Relaxed point defects in MgRu2O6 (P42/mnm)

Each is one defect in a periodic cell, named by the atoms that it adds and removes. Nearby atoms may have rearranged, and its site needn't be the most stable one. Unless it was free, the lattice is the bulk crystal's, which may come from another functional.

One interstitial P atom (Mg8O48PRu16, net moment 0.6 μB), relaxed in r2SCAN with the lattice free:
73
Lattice="-0.0365 -9.1836 -0.0022 -4.646 4.5759 9.0733 -18.6559 -0.0681 18.1449" pbc="T T T"
O -0.951 -8.237 1.533
O -0.941 -3.659 1.531
O -3.765 -5.382 4.508
O -3.743 -0.849 4.534
O -6.101 -1.278 6.01
Ru -4.528 -4.512 6.12
O -3.246 -3.191 6.095
Ru -4.553 0.027 6.085
O -3.185 1.387 6.14
O -5.578 0.993 7.42
Ru -7.093 -6.961 7.526
O -5.575 -3.635 7.514
Ru -6.972 -2.268 7.511
O -6.131 -1.408 9.047
O -6.179 -6.064 9.059
Mg -9.321 -4.568 9.1
Mg -4.698 -4.613 9.064
O -7.819 -3.122 9.058
O -7.839 1.406 9.06
O -8.422 -5.549 10.625
Ru -6.942 -2.294 10.59
O -8.371 -0.918 10.626
Ru -6.977 2.317 10.573
O -10.256 -8.233 10.667
O -10.258 -3.615 10.719
O -7.857 -3.235 11.994
Ru -9.163 0.033 12.001
O -7.882 1.371 12.05
O -10.795 -5.874 12.133
Ru -9.238 -4.583 12.055
O -10.79 -1.371 12.275
Mg -11.8 -6.929 13.604
O -13.195 -5.494 13.613
Mg -11.77 -4.147 13.606
O -9.961 -3.647 13.605
O -12.846 -0.824 13.602
P -11.317 -0.799 13.602
O -10.549 0.612 13.59
O -10.788 -1.356 14.933
O -12.646 -3.314 15.148
O -15.441 -6.007 15.216
Ru -14.091 -4.62 15.197
O -15.361 -1.374 15.19
Ru -14.009 0.012 15.226
O -12.591 1.337 15.212
Ru -16.337 -6.9 16.637
O -14.933 -3.685 16.6
Ru -16.298 -2.299 16.616
O -13.05 -0.984 16.575
O -14.909 0.885 16.608
O -13.064 3.622 16.562
Mg -14.032 -4.638 18.14
O -15.506 -6.092 18.155
O -17.152 -3.149 18.155
O -15.465 -1.436 18.166
O -17.161 1.373 18.152
O -17.73 -5.591 19.711
Ru -16.316 -2.287 19.699
O -17.744 -0.988 19.723
Ru -16.386 2.186 19.685
O -20.032 -5.995 21.088
Ru -18.693 -4.595 21.056
O -17.285 -3.262 21.072
O -20.086 -1.433 21.066
Ru -18.736 -0.053 21.104
O -17.295 1.254 21.133
Mg -20.99 -6.917 22.675
O -19.471 -3.822 22.676
Mg -20.922 -2.351 22.678
O -19.552 0.765 22.684
O -22.389 -0.998 25.661
O -22.352 3.632 25.664
Mg -23.294 -0.024 27.184
